Relaxed crystal structures

CeRu2OsB2 (Cmmm), relaxed in r2SCAN+rVV10:
{"group": "Cmmm", "cell": {"a": 5.521, "b": 9.55, "c": 2.99}, "sites": [["Ce", "2a", 0, 0, 0], ["Ru", "4f", 0.25, 0.25, 0.5], ["Os", "2c", 0.5, 0, 0.5], ["B", "4i", 0, 0.3333, 0]]}

CeB2C2 (P4/mbm), relaxed in r2SCAN+rVV10:
{"group": "P4/mbm", "cell": {"a": 5.37, "c": 3.782}, "sites": [["Ce", "2a", 0, 0, 0], ["B", "4h", 0.3631, 0.8631, 0.5], ["C", "4h", 0.1617, 0.6617, 0.5]]}

Ce3Ni2B2N3 (I4/mmm), relaxed in r2SCAN+rVV10:
{"group": "I4/mmm", "cell": {"a": 3.564, "c": 20.18}, "sites": [["Ce", "2a", 0, 0, 0], ["Ce", "4e", 0, 0, 0.3725], ["Ni", "4d", 0, 0.5, 0.25], ["B", "4e", 0, 0, 0.1923], ["N", "4e", 0, 0, 0.1195], ["N", "2b", 0, 0, 0.5]]}

Ce3Ru2B2N3 (I4/mmm), relaxed in r2SCAN+rVV10:
{"group": "I4/mmm", "cell": {"a": 3.686, "c": 20.512}, "sites": [["Ce", "2a", 0, 0, 0], ["Ce", "4e", 0, 0, 0.3761], ["Ru", "4d", 0, 0.5, 0.25], ["B", "4e", 0, 0, 0.1888], ["N", "4e", 0, 0, 0.1164], ["N", "2b", 0, 0, 0.5]]}

CeB2C (R-3m), relaxed in r2SCAN+rVV10:
{"group": "R-3m", "cell": {"a": 6.607, "c": 11.256}, "sites": [["Ce", "3a", 0, 0, 0], ["Ce", "6c", 0, 0, 0.3128], ["B", "18g", 0.2752, 0, 0.5], ["C", "9d", 0.5, 0, 0.5]]}

CeBC (C2/m), relaxed in r2SCAN+rVV10:
{"group": "C2/m", "cell": {"a": 12.502, "b": 3.727, "c": 3.66, "beta": 86.97}, "sites": [["Ce", "4i", 0.6422, 0, 0.279], ["B", "4i", 0.0466, 0, 0.8382], ["C", "4i", 0.1641, 0, 0.7675]]}

Ce3B2C3 (Cmmm), relaxed in r2SCAN+rVV10:
{"group": "Cmmm", "cell": {"a": 3.477, "b": 17.855, "c": 3.726}, "sites": [["Ce", "2a", 0, 0, 0], ["Ce", "4j", 0, 0.3492, 0.5], ["B", "4i", 0, 0.2246, 0], ["C", "2c", 0.5, 0, 0.5], ["C", "4i", 0, 0.1389, 0]]}

Ce4B3C4 (P2/m), relaxed in r2SCAN+rVV10:
{"group": "P2/m", "cell": {"a": 3.601, "b": 3.756, "c": 11.729, "beta": 98.23}, "sites": [["Ce", "2n", 0.3366, 0.5, 0.1491], ["Ce", "2m", 0.9416, 0, 0.3711], ["B", "2m", 0.8083, 0, 0.0407], ["B", "1h", 0.5, 0.5, 0.5], ["C", "2m", 0.8498, 0, 0.1717], ["C", "2n", 0.4414, 0.5, 0.3713]]}

Ce2BCN (Cmcm), relaxed in r2SCAN+rVV10:
{"group": "Cmcm", "cell": {"a": 3.666, "b": 22.584, "c": 3.489}, "sites": [["Ce", "4c", 0, 0.0769, 0.25], ["Ce", "4c", 0, 0.3065, 0.25], ["B", "4c", 0, 0.4805, 0.25], ["C", "4c", 0, 0.4119, 0.25], ["N", "4c", 0, 0.1943, 0.25]]}

Ce4B2C3N (Amm2), relaxed in r2SCAN+rVV10:
{"group": "Amm2", "cell": {"a": 3.498, "b": 3.679, "c": 22.895}, "sites": [["Ce", "2a", 0, 0, 0.0772], ["Ce", "2b", 0.5, 0, 0.9256], ["Ce", "2a", 0, 0, 0.3067], ["Ce", "2b", 0.5, 0, 0.6919], ["B", "2a", 0, 0, 0.4808], ["B", "2b", 0.5, 0, 0.5198], ["C", "2a", 0, 0, 0.4133], ["C", "2b", 0.5, 0, 0.5873], ["N", "2a", 0, 0, 0.1906], ["C", "2b", 0.5, 0, 0.7992]]}

Ce8B4C5N3 (Cm), relaxed in r2SCAN+rVV10:
{"group": "Cm", "cell": {"a": 7.354, "b": 6.985, "c": 11.483, "beta": 99.22}, "sites": [["Ce", "2a", 0.0372, 0, 0.1492], ["Ce", "2a", 0.538, 0, 0.152], ["Ce", "2a", 0.1537, 0, 0.6152], ["Ce", "2a", 0.6531, 0, 0.6127], ["Ce", "4b", 0.3466, 0.25, 0.3865], ["Ce", "4b", 0.4615, 0.2501, 0.8461], ["B", "2a", 0.2405, 0, 0.9609], ["B", "2a", 0.7395, 0, 0.9596], ["B", "4b", 0.2595, 0.25, 0.0384], ["C", "2a", 0.0991, 0, 0.396], ["C", "2a", 0.2064, 0, 0.8244], ["C", "2a", 0.7053, 0, 0.8227], ["C", "4b", 0.2937, 0.2504, 0.175], ["N", "2a", 0.5983, 0, 0.3939], ["N", "4b", 0.4031, 0.2502, 0.6128]]}
